Relaxed structures from a DFT study of La on Cu's site at the coherent twin boundary on (111) in Cu (Fm-3m)

They can include metastable forms and reference structures, such as a clean host or a free molecule. Learned potentials proposed many of the starting structures, and made any amorphous part.

A guest at one site (Cu191La), relaxed in r2SCAN:
192
Lattice="7.5852 -4.3793 0 0 8.7586 0 0 0 33.0426" pbc="T T T"
Cu 5.084 -2.935 2.083
Cu 3.818 -0.748 2.102
Cu 6.324 -0.699 2.102
Cu 2.501 1.444 2.083
Cu 5.028 1.447 2.102
Cu 3.767 3.631 2.102
Cu 1.261 3.681 2.102
Cu 2.557 5.826 2.102
Cu 0 5.87 2.083
Cu 1.35 -0.78 2.26
Cu 0 1.559 2.26
Cu 6.235 3.6 2.26
Cu 6.317 -3.647 4.217
Cu 2.578 -1.488 4.231
Cu 5.072 -1.464 4.166
Cu 1.268 0.732 4.217
Cu 3.781 0.719 4.166
Cu 6.317 0.745 4.166
Cu 2.513 2.915 4.166
Cu 5.007 2.891 4.231
Cu 0 2.977 4.231
Cu 1.268 5.125 4.166
Cu 3.804 5.098 4.166
Cu 0 7.294 4.217
Cu 6.324 -2.185 6.246
Cu 2.531 -0.005 6.246
Cu 5.057 0 6.231
Cu 1.261 2.194 6.246
Cu 6.315 2.19 6.246
Cu 2.528 4.379 6.231
Cu 5.054 4.374 6.246
Cu 1.27 6.569 6.246
Cu 3.813 -2.202 6.253
Cu 0 0 6.261
Cu 3.772 2.178 6.253
Cu 0 4.403 6.253
Cu 5.063 -2.923 8.308
Cu 1.266 -0.731 8.307
Cu 3.794 -0.731 8.3
Cu 6.322 -0.728 8.3
Cu 0 1.462 8.307
Cu 2.522 1.456 8.308
Cu 5.055 1.46 8.3
Cu 3.791 3.648 8.3
Cu 6.319 3.648 8.307
Cu 1.263 3.651 8.3
Cu 0 5.846 8.308
Cu 2.53 5.839 8.3
Cu 3.793 -2.19 10.361
Cu 6.322 -2.188 10.362
Cu 0 0 10.36
Cu 2.529 -0.002 10.362
Cu 5.057 0 10.356
Cu 1.263 2.191 10.362
Cu 3.792 2.189 10.361
Cu 6.319 2.19 10.362
Cu 0 4.38 10.361
Cu 2.528 4.379 10.356
Cu 5.056 4.378 10.362
Cu 1.266 6.569 10.362
Cu 6.321 -3.649 12.411
Cu 2.529 -1.46 12.413
Cu 5.057 -1.459 12.411
Cu 1.264 0.73 12.411
Cu 3.793 0.729 12.411
Cu 6.32 0.73 12.411
Cu 0 2.92 12.413
Cu 2.528 2.92 12.411
Cu 5.056 2.919 12.413
Cu 1.265 5.109 12.411
Cu 3.792 5.108 12.411
Cu 0 7.299 12.411
Cu 5.056 -2.919 14.463
Cu 1.265 -0.73 14.464
Cu 3.793 -0.73 14.464
Cu 6.321 -0.729 14.464
Cu 0 1.46 14.464
Cu 2.529 1.46 14.463
Cu 5.056 1.459 14.464
Cu 3.792 3.649 14.464
Cu 6.32 3.649 14.464
Cu 1.264 3.65 14.464
Cu 0 5.839 14.463
Cu 2.529 5.839 14.464
Cu 3.793 -2.19 16.516
Cu 6.321 -2.189 16.516
Cu 0 0 16.516
Cu 2.529 0 16.516
Cu 5.057 0 16.516
Cu 1.264 2.19 16.516
Cu 3.793 2.19 16.516
Cu 6.321 2.189 16.516
Cu 0 4.379 16.516
Cu 2.528 4.379 16.516
Cu 5.056 4.379 16.516
Cu 1.264 6.569 16.516
Cu 6.32 -3.649 18.568
Cu 2.529 -1.46 18.568
Cu 5.056 -1.459 18.567
Cu 1.265 0.73 18.568
Cu 3.793 0.73 18.567
Cu 6.321 0.729 18.567
Cu 0 2.92 18.568
Cu 2.529 2.92 18.567
Cu 5.056 2.919 18.568
Cu 1.264 5.108 18.567
Cu 3.792 5.109 18.567
Cu 0 7.298 18.568
Cu 5.056 -2.919 20.619
Cu 1.264 -0.73 20.62
Cu 3.793 -0.729 20.62
Cu 6.32 -0.73 20.62
Cu 0 1.46 20.62
Cu 2.529 1.46 20.619
Cu 5.057 1.459 20.62
Cu 1.265 3.649 20.62
Cu 6.321 3.649 20.62
Cu 3.792 3.65 20.62
Cu 0 5.838 20.619
Cu 2.528 5.838 20.62
Cu 3.792 -2.189 22.671
Cu 6.319 -2.19 22.67
Cu 0 0 22.672
Cu 2.529 0.002 22.67
Cu 5.057 0 22.676
Cu 1.266 2.19 22.67
Cu 3.793 2.19 22.671
Cu 6.322 2.188 22.67
Cu 0 4.378 22.671
Cu 2.528 4.379 22.676
Cu 5.056 4.381 22.67
Cu 1.263 6.567 22.67
Cu 6.319 -3.648 24.725
Cu 2.522 -1.456 24.723
Cu 5.055 -1.46 24.732
Cu 1.266 0.731 24.725
Cu 3.794 0.731 24.732
Cu 6.322 0.728 24.732
Cu 0 2.912 24.723
Cu 2.53 2.92 24.732
Cu 5.063 2.923 24.723
Cu 1.263 5.107 24.732
Cu 3.791 5.111 24.732
Cu 0 7.296 24.725
Cu 3.772 -2.178 26.779
Cu 6.315 -2.19 26.785
Cu 0 0 26.77
Cu 2.531 0.005 26.785
Cu 5.057 0 26.8
Cu 1.27 2.189 26.785
Cu 3.813 2.202 26.779
Cu 6.324 2.185 26.785
Cu 0 4.355 26.779
Cu 2.528 4.379 26.8
Cu 5.054 4.384 26.785
Cu 1.261 6.564 26.785
Cu 5.007 -2.891 28.8
Cu 1.268 -0.732 28.814
Cu 0 1.464 28.814
Cu 2.578 1.488 28.8
Cu 6.317 3.647 28.814
Cu 0 5.782 28.8
Cu 3.781 -0.719 28.865
Cu 6.317 -0.745 28.865
Cu 5.072 1.464 28.865
Cu 1.268 3.634 28.865
Cu 3.804 3.661 28.865
Cu 2.513 5.843 28.865
Cu 6.235 -3.6 30.771
Cu 1.35 0.78 30.771
Cu 0 7.199 30.771
Cu 2.501 -1.444 30.948
Cu 5.028 -1.447 30.93
Cu 3.818 0.748 30.93
Cu 6.324 0.699 30.93
Cu 0 2.888 30.948
Cu 2.557 2.933 30.93
Cu 5.084 2.935 30.948
Cu 1.261 5.078 30.93
Cu 3.767 5.127 30.93
Cu 3.793 -2.19 33.037
Cu 6.242 -2.053 33.037
La 0 0 33.037
Cu 2.686 0 33.037
Cu 5.057 0 33.037
Cu 6.242 2.053 33.037
Cu 3.793 2.19 33.037
Cu 1.343 2.327 33.037
Cu 0 4.379 33.037
Cu 2.528 4.379 33.037
Cu 4.899 4.379 33.037
Cu 1.343 6.432 33.037
